Relaxed point defects in Mn8TaSi7N16 (I-4)

Each is one defect in a periodic cell, named by the atoms that it adds and removes. Nearby atoms may have rearranged, and its site needn't be the most stable one. Unless it was free, the lattice is the bulk crystal's, which may come from another functional.

One N vacancy (Mn32N63Si28Ta4, net moment 1 μB), relaxed in r2SCAN:
127
Lattice="-3.2087 3.2087 8.4013 0 12.835 0 -6.4175 12.835 -16.8026" pbc="T T T"
Mn -6.399 22.518 -16.744
N -6.15 21.073 -13.656
N -6.209 14.701 -13.598
N -6.674 17.449 -13.638
N -6.64 23.824 -13.646
Mn -6.413 12.847 -12.735
Mn -6.401 19.26 -12.669
Si -6.43 16.076 -12.582
Si -6.394 22.452 -12.607
N -5.018 9.86 -11.558
N -4.662 12.667 -11.628
N -4.625 19.102 -11.598
N -8.181 19.393 -11.608
N -7.778 22.202 -11.553
N -8.178 25.844 -11.604
N -7.808 15.831 -11.535
N -5.029 16.303 -11.547
Si -4.846 11.296 -10.579
Mn -4.853 14.446 -10.591
Si -4.849 17.726 -10.554
Si -7.946 20.765 -10.558
Mn -7.98 24.054 -10.558
Si -7.98 14.394 -10.541
Mn -7.982 17.63 -10.485
Mn -4.811 20.883 -10.527
N -6.195 11.44 -9.466
N -6.591 14.21 -9.492
N -6.583 20.623 -9.463
N -6.186 17.854 -9.438
Si -6.411 12.838 -8.416
Mn -3.205 12.812 -8.351
Mn -6.682 16.043 -8.406
Ta -3.239 16.039 -8.402
Ta -9.47 16.151 -8.35
Si -6.412 19.244 -8.387
Mn -6.429 22.452 -8.445
Mn -3.207 6.458 -8.345
Mn -9.585 19.181 -8.322
N -5.031 13.038 -7.36
N -7.791 25.458 -7.351
N -4.792 15.823 -7.266
N -7.78 19.087 -7.319
N -5.022 19.424 -7.329
N -4.773 9.351 -7.223
N -8.113 22.634 -7.242
Mn -4.708 11.2 -6.401
Mn -8.037 14.52 -6.368
Si -8.128 17.577 -6.388
Si -4.909 14.389 -6.264
Mn -4.866 17.649 -6.254
Mn -8.053 20.839 -6.267
Si -7.939 24.083 -6.269
Si -4.893 20.781 -6.228
N -3.474 14.218 -5.263
N -6.675 17.412 -5.298
N -2.987 17.863 -5.261
N -3.451 7.793 -5.245
N -6.543 11.034 -5.247
N -2.95 11.455 -5.245
N -6.29 14.581 -5.224
N -6.263 21.001 -5.179
Mn -3.213 9.633 -4.274
Si -6.462 16.029 -4.25
Mn -3.218 16.042 -4.272
Si -3.217 6.407 -4.203
Mn -6.416 12.802 -4.156
Si -3.218 12.836 -4.208
Mn -6.472 19.18 -4.207
Si -6.409 22.461 -4.217
N -1.448 3.093 -3.187
N -1.837 6.672 -3.162
N -1.43 9.497 -3.205
N -4.985 9.792 -3.193
N -4.595 12.594 -3.159
N -1.841 13.1 -3.159
N -5.02 16.216 -3.246
N -4.62 19.008 -3.175
Mn -4.775 8.009 -2.154
Si -1.644 8.105 -2.174
Mn -4.774 14.439 -2.179
Si -1.657 14.536 -2.167
Si -4.79 17.579 -2.183
Si -4.784 11.18 -2.147
Mn -1.606 11.284 -2.108
Mn -1.581 4.917 -2.007
N -6.229 11.325 -1.167
N -6.587 14.401 -1.238
N -6.224 17.711 -1.173
N -6.613 20.804 -1.159
N -3 8.26 -1.063
N -3.42 11.025 -1.05
N -3.009 14.674 -1.059
N -3.446 17.427 -1.071
Mn -3.192 6.42 -0.064
Ta -0.08 6.417 -0.052
Si -3.202 9.64 0.004
Mn -3.112 12.846 -0.031
Ta -6.397 12.918 0.05
Si -3.204 16.058 -0.003
N -1.823 3.444 1.057
N -4.59 9.419 1.061
N -1.825 9.838 1.066
N -4.584 15.844 1.063
N -1.573 6.253 1.231
N -1.485 12.608 1.195
N -4.822 13.042 1.193
N -4.894 19.465 1.158
Mn -1.53 14.455 2.102
Mn -4.838 17.618 2.148
Si -1.686 4.79 2.174
Si -4.753 8.066 2.166
Mn -1.581 8.069 2.168
Mn -4.818 11.205 2.157
Si -1.649 11.196 2.174
Si -4.723 14.489 2.171
N -3.075 4.992 3.215
N -3.376 7.855 3.208
N -3.043 11.403 3.217
N -3.333 14.284 3.199
Si -3.221 6.428 4.225
Si -3.191 12.852 4.203
Mn -3.199 9.625 4.287
Mn -3.208 16.052 4.289
N -3.433 4.777 7.202
N -2.94 8.035 7.233
N -3.408 11.202 7.206
N -2.993 14.534 7.241
